Relaxed structures from a DFT study of N on O's site next to interstitial H in Cu2O (Pn-3m)

They can include metastable forms, forms that only their symmetry keeps from distorting, and reference structures, such as a clean host or a free molecule. Many lattices were held, and may come from another functional. Learned potentials proposed many of the starting structures, and made any amorphous part.

A supercell with the defect (80 Cu, 1 H, 1 N and 39 O atoms), relaxed in r2SCAN:
121
Lattice="-8.494 4.247 8.494 8.494 -8.494 4.247 8.494 4.247 8.494" pbc="T T T"
Cu 2.169 -0.015 2.152
O 3.216 -1.112 3.189
Cu 4.266 -4.285 4.228
Cu 2.145 -2.165 4.247
Cu -0.003 -0.003 4.238
Cu 4.251 -0.023 4.249
Cu 8.491 -8.418 4.329
Cu 6.344 -6.311 4.289
O 5.306 -3.196 5.287
O -3.258 1.094 5.307
O 1.051 1.07 5.298
O 5.286 1.064 5.308
Cu 0.025 -2.103 6.334
Cu -2.145 0.046 6.328
Cu 8.516 -6.362 6.387
Cu 6.358 -4.26 6.358
Cu 4.242 -2.139 6.35
Cu 8.483 -2.108 6.366
Cu 2.119 0.006 6.352
Cu 6.342 0.006 6.399
Cu -4.326 2.139 6.38
Cu -0.004 2.13 6.369
Cu 4.193 2.107 6.352
O 7.411 -5.321 7.431
O 3.18 -1.069 7.402
O 7.408 -1.081 7.447
O -1.022 -0.987 7.353
O -1.06 3.189 7.439
O 3.191 3.198 7.439
O -5.37 3.202 7.46
N 7.222 3.393 7.624
H 6.272 3.691 7.948
Cu 10.611 -2.099 8.433
Cu 6.324 -6.364 8.488
Cu 10.61 -6.367 8.482
Cu 4.198 -4.298 8.501
Cu 8.494 -4.255 8.471
Cu 6.36 -2.177 8.486
Cu 2.119 -2.122 8.47
Cu 4.247 -0.058 8.507
Cu 0.018 0.038 8.469
Cu 8.484 -0.033 8.523
Cu 6.596 1.815 8.532
Cu -2.125 2.114 8.483
Cu 2.133 2.125 8.497
Cu -4.263 4.232 8.508
Cu -0.001 4.244 8.509
O 1.055 -3.166 9.541
O 5.287 -3.236 9.537
O 9.592 -3.198 9.504
O -3.187 1.026 9.516
O 5.327 0.945 9.601
O 9.571 1.014 9.589
O 1.066 1.075 9.566
Cu 12.777 -2.136 10.543
Cu 6.36 -4.272 10.611
Cu 10.638 -4.252 10.589
Cu 2.104 -4.211 10.629
Cu 4.252 -2.151 10.604
Cu 8.541 -2.168 10.608
Cu -0.004 -2.089 10.596
Cu 10.648 -0.055 10.626
Cu -2.123 -0.006 10.604
Cu 2.131 -0.001 10.609
Cu -4.23 2.082 10.601
Cu 0.021 2.141 10.642
Cu 4.276 2.066 10.614
Cu 8.504 2.084 10.644
Cu -2.101 4.231 10.642
Cu 2.13 4.23 10.615
Cu 6.386 -0.102 10.669
Cu 6.348 4.282 10.668
O 3.207 3.158 11.647
O -1.069 -1.052 11.686
O 3.207 -1.062 11.656
O 7.487 -1.14 11.71
O 11.719 -1.129 11.666
O -1.02 3.205 11.722
O 7.434 3.18 11.669
Cu 10.64 -2.16 12.745
Cu -0.006 0.023 12.733
Cu 4.259 -0.001 12.73
Cu -2.106 2.125 12.745
Cu 2.128 2.129 12.722
Cu 6.366 2.128 12.731
Cu 4.225 4.245 12.725
Cu 12.636 -4.187 12.801
Cu 6.393 -2.175 12.764
Cu 2.165 -2.104 12.75
Cu 8.522 -0.042 12.76
Cu -0.056 4.323 12.828
Cu 1.981 6.4 12.844
O 5.315 -3.225 13.819
O 9.555 -3.19 13.821
O 13.782 -3.17 13.82
O 9.576 1.034 13.813
O 1.055 1.09 13.792
O 5.293 1.082 13.796
O 1.141 -3.154 13.852
O 0.846 5.465 13.961
Cu 2.115 0.009 14.837
Cu 6.361 0.006 14.835
Cu 4.207 2.169 14.814
Cu 12.691 -2.15 14.899
Cu 4.25 -2.141 14.857
Cu 8.483 -2.129 14.872
Cu 10.599 -0.042 14.898
Cu 1.986 4.353 14.894
Cu -0.386 6.463 14.965
O 3.121 3.248 15.841
O 3.168 -1.071 15.891
O 7.414 -1.051 15.906
O 11.603 -1.138 15.983
Cu 4.241 0.027 16.901
Cu 6.378 2.2 16.87
Cu 4.216 4.256 16.928
Cu 6.34 -2.095 16.989
Cu 8.48 0.019 16.967
Cu 2.113 6.359 17.033
O 5.33 1.11 17.903
Cu 6.581 0.047 18.802
